Relaxed point defects in CsLiCl2 (P4/nmm)

Each is one defect in a periodic cell, named by the atoms that it adds and removes. Nearby atoms may have rearranged, and its site needn't be the most stable one. Unless it was free, the lattice is the bulk crystal's, which may come from another functional.

One Li vacancy (Cl24Cs12Li11, charge +1), loosely relaxed in r2SCAN:
47
Lattice="-4.9098 9.8196 0 -4.9098 -4.9098 -9.468 -4.9098 -4.9098 9.468" pbc="T T T"
Li -6.191 -1.152 -8.68
Cs -3.682 -3.681 -6.646
Cs -8.491 1.313 -6.498
Cl -6.203 -1.278 -6.381
Cl -11.04 3.673 -6.378
Cl -3.682 -3.681 -3.294
Cl -8.653 -3.711 -3.072
Cl -8.536 1.205 -3.122
Cl -3.738 1.257 -3.123
Cs -6.139 -1.374 -2.962
Cs -6.135 3.835 -2.963
Cs -6.083 -6.068 -2.904
Cs -11.053 -1.206 -2.93
Li -8.593 -8.59 -0.855
Li -8.907 0.994 -0.908
Li -3.367 1.461 -0.908
Li -8.674 -3.802 -0.752
Cl -8.83 -6.26 -0.028
Cl -8.645 -1.194 -0.03
Cl -13.265 -1.101 -0.028
Cl -4.578 -0.529 0.018
Cl -1.289 0.945 -0.045
Cl -6.123 1.229 0.023
Cl -10.984 1.513 -0.043
Cl -7.69 2.971 0.019
Cl -3.628 3.651 -0.031
Cl -6.302 -3.88 0.072
Cl -11.046 -3.681 0.077
Cl -5.971 6.336 0.074
Li -6.598 -6.127 0.836
Li -10.993 -1.303 0.788
Li -5.678 8.584 0.836
Li -6.533 -1.728 0.904
Li -5.741 4.182 0.906
Cs -8.591 6.137 2.764
Cs -8.693 -3.769 2.968
Cs -3.675 1.195 2.97
Cs -8.598 1.259 2.971
Cl -6.144 -6.128 3.089
Cl -6.238 -1.294 3.116
Cl -10.983 -1.177 3.086
Cl -6.033 3.747 3.119
Cl -3.681 -3.68 6.288
Cl -8.533 1.26 6.397
Cs -6.129 -1.244 6.536
Cs -11.104 3.617 6.564
Li -8.51 1.352 8.717

One Li vacancy (Cl24Cs12Li11, charge +3), loosely relaxed in r2SCAN:
47
Lattice="-4.9098 9.8196 0 -4.9098 -4.9098 -9.468 -4.9098 -4.9098 9.468" pbc="T T T"
Li -6.209 -1.114 -8.698
Cs -8.518 1.215 -6.459
Cs -3.681 -3.677 -6.413
Cl -6.155 -1.263 -6.442
Cl -11.029 3.603 -6.432
Cl -3.677 -3.673 -3.207
Cl -8.56 -3.722 -3.077
Cs -6.089 -1.282 -3.127
Cl -8.547 1.162 -3.105
Cl -3.729 1.294 -3.105
Cs -11.008 3.675 -3.08
Cs -6.184 3.74 -3.123
Cs -11.032 -1.235 -2.972
Li -8.368 0.723 -0.906
Li -3.903 1.733 -0.906
Li -8.876 -3.777 -0.849
Li -13.494 1.232 -0.821
Cl -8.605 -6.125 -0.076
Cl -4.573 -2.216 -0.052
Cl -13.489 -1.236 -0.081
Cl -3.152 -0.681 -0.058
Cl -9.129 3.131 -0.053
Cl -7.706 4.667 -0.053
Cl -11.048 -3.683 0.037
Cl -8.423 -1.505 -0.016
Cl -10.878 1.193 -0.033
Cl -6.135 1.226 0.017
Cl -1.403 1.258 -0.036
Cl -3.855 3.962 -0.017
Li -10.978 -1.344 0.771
Li -6.592 -6.533 0.919
Li -5.679 8.993 0.917
Li -6.411 -0.913 0.98
Li -5.866 3.367 0.978
Cl -6.144 -6.051 3.036
Cs -8.67 -3.674 3.011
Cl -11.034 -1.198 3.027
Cs -3.677 -3.678 3.15
Cs -8.629 1.224 3.093
Cs -3.648 1.227 3.09
Cl -6.143 -1.223 3.172
Cl -6.135 3.674 3.171
Cs -6.167 -6.116 6.389
Cl -8.626 1.271 6.389
Cl -8.587 6.14 6.402
Cs -6.154 -1.22 6.498
Li -8.31 1.323 8.618

One Li vacancy (Cl24Cs12Li11, atomic moments summing to 0.8 μB), relaxed in r2SCAN:
47
Lattice="-4.9098 9.8196 0 -4.9098 -4.9098 -9.468 -4.9098 -4.9098 9.468" pbc="T T T"
Li -6.192 -1.225 -8.693
Cs -3.681 -3.681 -6.701
Cs -8.504 1.288 -6.535
Cl -6.194 -1.286 -6.373
Cl -11.029 3.683 -6.372
Cl -3.682 -3.682 -3.378
Cl -8.636 -3.718 -3.077
Cl -8.533 1.194 -3.112
Cl -3.74 1.263 -3.112
Cs -6.101 -1.349 -2.877
Cs -11.04 -1.195 -2.889
Cs -10.96 3.746 -2.858
Cs -6.172 3.805 -2.878
Li -8.591 -8.591 -0.866
Li -8.696 1.143 -0.812
Li -3.576 1.315 -0.813
Li -8.653 -3.75 -0.743
Cl -1.279 1.041 -0.051
Cl -10.993 1.415 -0.051
Cl -8.778 -6.252 -0.024
Cl -8.634 -1.199 -0.027
Cl -13.314 -1.11 -0.027
Cl -4.185 -0.908 0.036
Cl -6.138 1.231 0.049
Cl -8.092 3.368 0.036
Cl -3.64 3.653 -0.026
Cl -6.335 -3.852 0.096
Cl -11.046 -3.682 0.067
Cl -5.936 6.308 0.097
Li -6.502 -6.148 0.813
Li -6.371 -1.536 0.839
Li -10.991 -1.228 0.775
Li -5.903 3.99 0.84
Li -5.769 8.604 0.812
Cs -3.681 -3.682 2.586
Cs -8.68 -3.744 2.932
Cs -3.706 1.166 2.912
Cs -8.568 1.289 2.912
Cl -6.155 -6.137 3.097
Cl -6.238 -1.292 3.137
Cl -10.992 -1.169 3.095
Cl -6.036 3.748 3.138
Cl -8.589 6.139 6.273
Cl -8.546 1.263 6.392
Cs -6.224 -6.199 6.61
Cs -6.143 -1.26 6.58
Li -8.528 1.297 8.726

One Li vacancy (Cl24Cs12Li11, charge +2, atomic moments summing to 0.8 μB), loosely relaxed in r2SCAN:
47
Lattice="-4.9098 9.8196 0 -4.9098 -4.9098 -9.468 -4.9098 -4.9098 9.468" pbc="T T T"
Cs -8.549 6.179 -6.583
Cs -8.553 1.213 -6.507
Cl -6.094 -1.197 -6.422
Cl -10.942 3.695 -6.428
Cl -8.464 6.095 -3.325
Cl -8.551 -3.607 -3.094
Cl -8.534 1.141 -3.099
Cl -3.628 1.311 -3.083
Cs -6.115 3.664 -3.075
Cs -6.059 -6.04 -3.001
Cs -5.931 -1.287 -3.005
Cs -11.075 -1.184 -2.939
Li -8.837 -3.637 -0.852
Li -8.324 0.767 -0.896
Li -8.723 -8.484 -0.821
Li -3.68 1.403 -0.805
Cl -8.464 -5.934 -0.073
Cl -7.642 4.638 -0.083
Cl -11.057 -3.683 0.003
Cl -5.345 -2.946 -0.007
Cl -13.564 -1.23 -0.045
Cl -3.354 -1.186 -0.01
Cl -6.106 1.172 -0.013
Cl -10.928 1.297 0.014
Cl -1.244 1.428 -0.008
Cl -9.101 3.158 -0.042
Cl -3.836 3.908 -0.014
Cl -8.57 -1.375 0.056
Li -11.075 -6.037 0.773
Li -11.037 -1.367 0.762
Li -1.016 -0.8 0.829
Li -6.473 -6.326 0.933
Li -6.344 -1.032 0.93
Li -5.858 3.31 0.926
Cs -8.594 -3.623 2.963
Cs -3.654 -3.548 3.003
Cl -11.069 -1.219 3.023
Cs -8.66 1.232 3.039
Cs -3.605 1.237 2.984
Cl -6.109 -6.014 3.094
Cl -6.152 3.663 3.117
Cl -6.16 -1.11 3.187
Cl -3.663 -3.601 6.394
Cl -8.63 1.272 6.416
Cs -6.171 -6.122 6.519
Cs -6.118 -1.152 6.555
Li -8.333 1.302 8.647
